Relaxed surfaces of YTcRu (Ima2)

Miller indices refer to the conventional cell with roughly a = 5.7 Å, b = 7.6 Å, c = 5.0 Å. A slab's termination, or an adsorbate's site, needn't be the most stable one. Unless it was free, the lattice is the bulk crystal's, which may come from another functional.

A (110) slab (12 Ru, 12 Tc and 12 Y atoms), relaxed in r2SCAN with the first 14 atoms held:
36
Lattice="5.3692 0 0 0.6626 8.8843 0 0 0 28.9492" pbc="T T F"
Ru 5.379 2.856 12.2
Ru 3.025 7.299 12.2
Y 2.806 4.331 12.79
Y 5.822 8.773 12.79
Tc 1.095 2.14 14.438
Tc 4.11 6.582 14.438
Ru 3.877 2.061 14.475
Tc 5.374 4.407 14.511
Ru 1.524 6.503 14.475
Tc 3.021 8.849 14.511
Y 2.6 4.222 16.16
Y 5.616 8.664 16.16
Ru 2.375 1.265 16.749
Ru 5.391 5.707 16.749
Ru 5.313 0.02 8.091
Y 2.593 1.522 8.228
Y 5.639 5.777 8.319
Tc 5.272 1.638 9.844
Tc 1.927 7.965 9.845
Ru 4.428 8.078 9.848
Ru 1.478 3.657 9.931
Tc 4.062 3.687 9.941
Tc 2.944 5.833 9.952
Y 2.568 1.357 11.59
Y 5.579 5.837 11.623
Y 5.185 2.738 17.329
Y 2.825 7.221 17.358
Tc 2.431 2.792 19.004
Tc 1.304 4.93 19.009
Ru 3.902 4.947 19.017
Ru 0.946 0.53 19.1
Tc 3.434 0.651 19.1
Tc 5.47 6.983 19.105
Y 5.103 2.838 20.631
Y 2.777 7.092 20.721
Ru 5.428 8.587 20.857

A (110) slab (6 Ru, 6 Tc and 6 Y atoms), relaxed in r2SCAN with the first 6 atoms held:
18
Lattice="5.027 0 0 2.5135 4.7445 0 0 0 28.3594" pbc="T T F"
Ru 2.507 1.346 12.2
Y 2.513 4.507 12.79
Tc 3.648 1.969 14.438
Tc 1.135 2.068 14.511
Ru 5.021 4.391 14.475
Y 2.513 4.274 16.16
Ru 7.505 4.681 8.009
Y 4.985 2.995 8.173
Tc 1.319 0.662 9.857
Tc 3.623 0.665 9.866
Ru 2.477 2.962 9.868
Y 5.012 2.927 11.567
Ru 5.03 2.71 16.767
Y 2.501 1.125 17.327
Tc 6.085 3.332 19.012
Ru 5.003 0.977 19.054
Tc 3.616 3.481 19.056
Y 2.554 1.034 20.596

A (011) slab (16 Ru, 16 Tc and 16 Y atoms), relaxed in r2SCAN with the first 22 atoms held:
48
Lattice="5.6792 0 0 0 9.1138 0 0 0 32.0725" pbc="T T F"
Y 4.259 0.623 12.483
Y 1.42 5.18 12.483
Tc 1.42 0.376 14.007
Tc 4.259 4.933 14.007
Ru 0 2.769 14.07
Ru 2.84 2.769 14.07
Ru 0 7.326 14.07
Ru 2.84 7.326 14.07
Y 4.259 0.365 15.667
Y 1.42 4.922 15.667
Tc 1.42 1.865 16.036
Tc 4.259 6.422 16.036
Y 4.259 3.396 16.676
Y 1.42 7.953 16.676
Tc 1.42 3.149 18.201
Tc 4.259 7.706 18.201
Ru 0 0.985 18.263
Ru 2.84 0.985 18.263
Ru 0 5.542 18.263
Ru 2.84 5.542 18.263
Y 4.259 3.138 19.86
Y 1.42 7.695 19.86
Tc 1.42 5.379 8.112
Y 4.259 7.005 8.24
Y 1.42 2.071 8.268
Ru 2.883 4.448 9.693
Ru 5.636 4.448 9.693
Tc 1.42 7.074 9.716
Ru 2.892 0.071 9.808
Ru 5.627 0.071 9.808
Tc 4.259 2.287 9.872
Y 4.259 6.67 11.426
Y 1.42 2.163 11.455
Tc 1.42 8.248 11.944
Tc 4.259 3.617 11.953
Tc 4.259 0.041 20.189
Tc 1.42 4.649 20.207
Y 1.42 1.631 20.885
Y 4.259 6.144 20.865
Tc 1.42 6.04 22.436
Tc 4.259 1.204 22.534
Ru 0.033 8.232 22.472
Ru 2.806 8.232 22.472
Ru 0.062 3.882 22.556
Ru 2.778 3.882 22.556
Y 1.42 1.245 24.042
Y 4.259 6.224 24.031
Tc 4.259 2.912 24.112

A (112) slab (20 Ru, 20 Tc and 20 Y atoms), relaxed in r2SCAN with the first 18 atoms held:
60
Lattice="9.4891 0 0 2.6911 10.3958 0 0 0 26.3005" pbc="T T F"
Y 6.327 1.915 11.241
Y 7.673 7.112 11.241
Ru 1.699 0.437 12.05
Ru 3.045 5.635 12.05
Y 7.906 4.163 12.87
Y 9.252 9.361 12.87
Tc 8.866 1.021 13.031
Tc 10.211 6.218 13.031
Tc 4.023 0.956 13.067
Tc 5.368 6.154 13.067
Ru 4.745 3.643 13.15
Ru 6.09 8.841 13.15
Y 1.583 3.13 13.441
Y 2.928 8.328 13.441
Ru 6.444 1.652 14.25
Ru 7.79 6.85 14.25
Y 1.816 0.18 15.07
Y 3.162 5.378 15.07
Ru 4.175 8.281 7.853
Y 7.73 1.376 8.299
Y 9.119 6.773 8.283
Y 1.745 0.521 8.817
Y 3.068 5.808 8.825
Ru 6.112 6.594 8.85
Ru 4.848 1.339 8.907
Tc 5.54 3.72 8.929
Tc 9.983 3.733 8.906
Tc 6.829 8.888 8.917
Tc 11.599 8.865 8.905
Ru 7.783 4.354 9.59
Ru 9.149 9.473 9.571
Y 3.116 2.902 10.672
Y 4.481 8.116 10.728
Ru 9.466 2.327 10.776
Tc 10.204 5.058 10.837
Ru 10.803 7.538 10.822
Tc 5.379 5.01 10.863
Tc 6.78 10.235 10.882
Tc 11.51 10.232 10.898
Tc 4.178 2.264 15.303
Tc 5.484 7.423 15.255
Tc 10.097 7.361 15.287
Tc 8.726 2.168 15.372
Ru 10.878 10.14 15.399
Ru 9.532 4.946 15.458
Y 7.692 9.569 15.545
Y 6.37 4.397 15.62
Ru 1.71 2.886 16.638
Ru 3.018 8.166 16.659
Tc 3.928 3.499 17.294
Tc 9.001 3.517 17.304
Tc 5.314 8.679 17.305
Tc 10.112 8.785 17.291
Ru 3.377 0.619 17.416
Ru 4.629 5.927 17.39
Y 6.419 1.456 17.451
Y 7.755 6.763 17.462
Y 0.375 0.468 17.975
Y 1.776 5.878 17.982
Ru 8.051 9.393 18.383

A (101) slab (16 Ru, 16 Tc and 16 Y atoms), relaxed in r2SCAN with the first 20 atoms held:
48
Lattice="5.3692 0 0 0.0247 10.7384 0 0 0 30.4436" pbc="T T F"
Y 0.222 1.073 12.447
Y 0.234 6.442 12.447
Tc 3.036 4.943 13.296
Tc 3.048 10.312 13.296
Ru 3.019 2.356 13.383
Ru 3.031 7.725 13.383
Y 0.441 3.645 14.329
Y 0.453 9.014 14.329
Tc 1.934 0.84 15.178
Tc 1.946 6.209 15.178
Ru 4.521 0.851 15.265
Ru 4.533 6.22 15.265
Y 3.238 3.432 16.211
Y 3.25 8.801 16.211
Tc 0.67 1.932 17.06
Ru 0.665 4.715 17.147
Tc 0.682 7.301 17.06
Ru 0.678 10.084 17.147
Y 3.444 0.634 18.093
Y 3.457 6.003 18.093
Tc 1.188 6.739 7.98
Ru 3.688 6.758 7.953
Y 2.8 4.008 8.502
Y 2.723 9.339 8.524
Ru 0.17 5.099 9.406
Tc 0.086 8.038 9.528
Ru 5.325 0.096 9.676
Tc 0.006 2.618 9.712
Y 2.854 6.594 10.545
Y 2.777 1.216 10.59
Tc 4.219 3.806 11.439
Ru 1.59 3.851 11.413
Ru 1.56 9.186 11.4
Tc 4.274 9.275 11.403
Tc 5.016 8.503 18.936
Tc 4.967 3.233 18.983
Ru 2.092 3.21 19.095
Ru 2.152 8.591 19.115
Y 0.845 0.442 19.975
Y 0.911 5.844 19.958
Tc 3.704 4.388 20.762
Ru 3.715 6.952 20.844
Tc 3.595 9.562 20.889
Ru 3.605 1.944 21.03
Y 0.939 2.997 22.013
Y 0.92 8.49 22.016
Ru 0.071 0.317 22.55
Tc 2.687 0.295 22.485

A (130) slab (20 Ru, 20 Tc and 20 Y atoms), relaxed in r2SCAN with the first 18 atoms held:
60
Lattice="9.661 0 0 -2.6158 9.7078 0 0 0 26.8704" pbc="T T F"
Y 0.603 0.163 11.378
Y -0.704 5.017 11.378
Ru 5.493 1.486 12.278
Ru 4.185 6.34 12.278
Y 0.725 2.799 13.178
Y -0.583 7.652 13.178
Ru 2.989 0.812 13.435
Tc 7.765 0.917 13.379
Ru 1.681 5.666 13.435
Tc 6.458 5.771 13.379
Tc 7.16 3.357 13.491
Tc 5.852 8.211 13.491
Y 3.949 3.667 13.692
Y 2.641 8.521 13.692
Ru 0.485 0.137 14.592
Ru -0.822 4.991 14.592
Y 5.378 1.449 15.492
Y 4.07 6.303 15.492
Ru 4.764 9.079 7.938
Y 2.14 0.411 8.445
Y 0.845 5.63 8.414
Tc 8.573 1.252 8.93
Y 5.532 1.574 8.929
Tc 8.12 3.578 8.867
Tc 7.515 5.844 8.873
Y 4.318 6.268 8.944
Tc 6.735 8.12 8.927
Ru 2.339 8.436 8.922
Ru 3.083 3.419 9.065
Ru 0.791 2.87 9.834
Ru -0.474 7.692 9.942
Y 5.72 4.123 10.898
Y 4.381 8.987 10.873
Tc 1.838 7.027 11.023
Tc 1.171 9.465 11.039
Tc 3.199 2.05 11.085
Tc 2.494 4.749 11.107
Ru 7.987 2.115 11.174
Ru 6.679 7.009 11.166
Ru 6.352 4.337 15.692
Ru 5.039 9.146 15.698
Tc 2.175 1.788 15.784
Tc 1.441 4.479 15.768
Tc 0.184 9.216 15.825
Tc 0.884 6.785 15.854
Y 8.617 2.334 15.97
Y 7.334 7.185 15.998
Ru 2.529 8.492 16.926
Ru 3.87 3.643 17.037
Ru 1.58 3.088 17.805
Y 0.361 0.224 17.929
Y -0.879 4.917 17.942
Ru -0.288 7.769 17.947
Tc 4.954 8.12 17.937
Tc 6.815 0.693 17.996
Tc 6.21 2.962 17.988
Tc 5.735 5.281 17.961
Y 2.525 6.079 18.432
Y 3.833 0.866 18.45
Ru 6.94 7.139 18.929
